Relaxed structures: P4/mmm MnPt(110) on P63/mmc MoTe2(0001)

3 cells of MnPt(110) on 4 of MoTe2(0001), with [001] along [11-20]; the film is strained by +2.5% and −2.8% in the plane and +0.2% along its normal. The learned potential PET-MAD placed the film on the substrate, for up to three pairs of terminations. DFT then relaxed up to 6 Å on each side of the interface, with the rest of the substrate held and the rest of the film rigid, and the same atoms of each slab alone.

The interface (18 Mn, 16 Mo, 18 Pt and 32 Te atoms), relaxed in r2SCAN+rVV10:
84
Lattice="3.5458 0 0 0 12.2831 0 0 0 50.4" pbc="T T F"
Te 1.768 1.024 6.529
Te 3.541 4.094 6.529
Te 1.768 7.165 6.529
Te 3.541 10.236 6.529
Mo 3.539 2.048 8.319
Mo 1.766 5.119 8.319
Mo 3.539 8.19 8.319
Mo 1.766 11.26 8.319
Te 1.767 1.024 10.112
Te 3.54 4.094 10.112
Te 1.767 7.165 10.112
Te 3.54 10.236 10.112
Te 0 2.047 13.59
Te 1.773 5.118 13.59
Te 0 8.189 13.59
Te 1.773 11.259 13.59
Mo 1.773 1.024 15.386
Mo 0 4.094 15.386
Mo 1.773 7.165 15.386
Mo 0 10.236 15.386
Te 0 2.047 17.181
Te 1.773 5.118 17.181
Te 0 8.189 17.181
Te 1.773 11.259 17.181
Te 1.773 1.024 20.71
Te 0 4.094 20.71
Te 1.773 7.165 20.71
Te 0 10.236 20.71
Mo 0 2.047 22.505
Mo 1.773 5.118 22.505
Mo 0 8.189 22.505
Mo 1.773 11.259 22.505
Te 1.773 1.024 24.301
Te 0 4.094 24.301
Te 1.773 7.165 24.301
Te 0 10.236 24.301
Te 0.015 8.293 27.73
Te 1.788 11.44 27.815
Te 1.789 5.118 27.933
Te 0.019 2.153 27.994
Mo 1.787 7.277 29.537
Mo 0.015 10.346 29.548
Mo 1.793 1.106 29.748
Mo 0.016 4.196 29.803
Te 0.014 8.312 31.257
Te 1.788 11.237 31.425
Te 1.787 5.382 31.513
Te 0.025 2.108 31.658
Mn 3.542 0.251 34.027
Mn 3.541 4.274 34.018
Mn 3.544 8.411 33.968
Pt 1.773 10.496 34.019
Pt 1.766 2.278 34.134
Pt 1.771 6.315 34.07
Mn 3.544 6.357 36.018
Pt 1.771 8.412 35.993
Mn 3.544 10.46 35.993
Pt 1.77 0.217 36.071
Mn 3.541 2.266 36.066
Pt 1.769 4.314 36.086
Mn 3.543 8.413 38.039
Pt 1.771 10.444 38.048
Mn 3.543 0.212 38.067
Pt 1.77 2.267 38.086
Mn 3.543 4.321 38.073
Pt 1.77 6.383 38.055
Pt 1.77 0.234 40.079
Mn 3.543 2.281 40.079
Pt 1.77 4.328 40.079
Mn 3.543 6.375 40.079
Pt 1.77 8.423 40.079
Mn 3.543 10.47 40.079
Mn 3.543 0.234 42.081
Pt 1.77 2.281 42.081
Mn 3.543 4.328 42.081
Pt 1.77 6.375 42.081
Mn 3.543 8.423 42.081
Pt 1.77 10.47 42.081
Pt 1.77 0.234 44.083
Mn 3.543 2.281 44.083
Pt 1.77 4.328 44.083
Mn 3.543 6.375 44.083
Pt 1.77 8.423 44.083
Mn 3.543 10.47 44.083

The strained slab of P4/mmm MnPt(110) alone (18 Mn and 18 Pt atoms), relaxed in r2SCAN+rVV10:
36
Lattice="3.5458 0 0 0 12.2831 0 0 0 23.04" pbc="T T F"
Mn 3.503 0.716 6.386
Mn 3.503 4.81 6.386
Mn 3.503 8.905 6.386
Pt 1.728 2.764 6.6
Pt 1.728 6.858 6.6
Pt 1.728 10.953 6.6
Pt 1.729 0.717 8.499
Mn 3.502 2.764 8.486
Pt 1.729 4.811 8.499
Mn 3.502 6.859 8.486
Pt 1.729 8.906 8.499
Mn 3.502 10.953 8.486
Mn 3.502 0.717 10.502
Pt 1.729 2.764 10.51
Mn 3.502 4.811 10.502
Pt 1.729 6.858 10.51
Mn 3.502 8.905 10.502
Pt 1.729 10.953 10.51
Pt 1.729 0.717 12.521
Mn 3.502 2.764 12.521
Pt 1.729 4.811 12.521
Mn 3.502 6.858 12.521
Pt 1.729 8.905 12.521
Mn 3.502 10.952 12.521
Mn 3.502 0.717 14.523
Pt 1.729 2.764 14.523
Mn 3.502 4.811 14.523
Pt 1.729 6.858 14.523
Mn 3.502 8.905 14.523
Pt 1.729 10.952 14.523
Pt 1.729 0.717 16.525
Mn 3.502 2.764 16.525
Pt 1.729 4.811 16.525
Mn 3.502 6.858 16.525
Pt 1.729 8.905 16.525
Mn 3.502 10.952 16.525
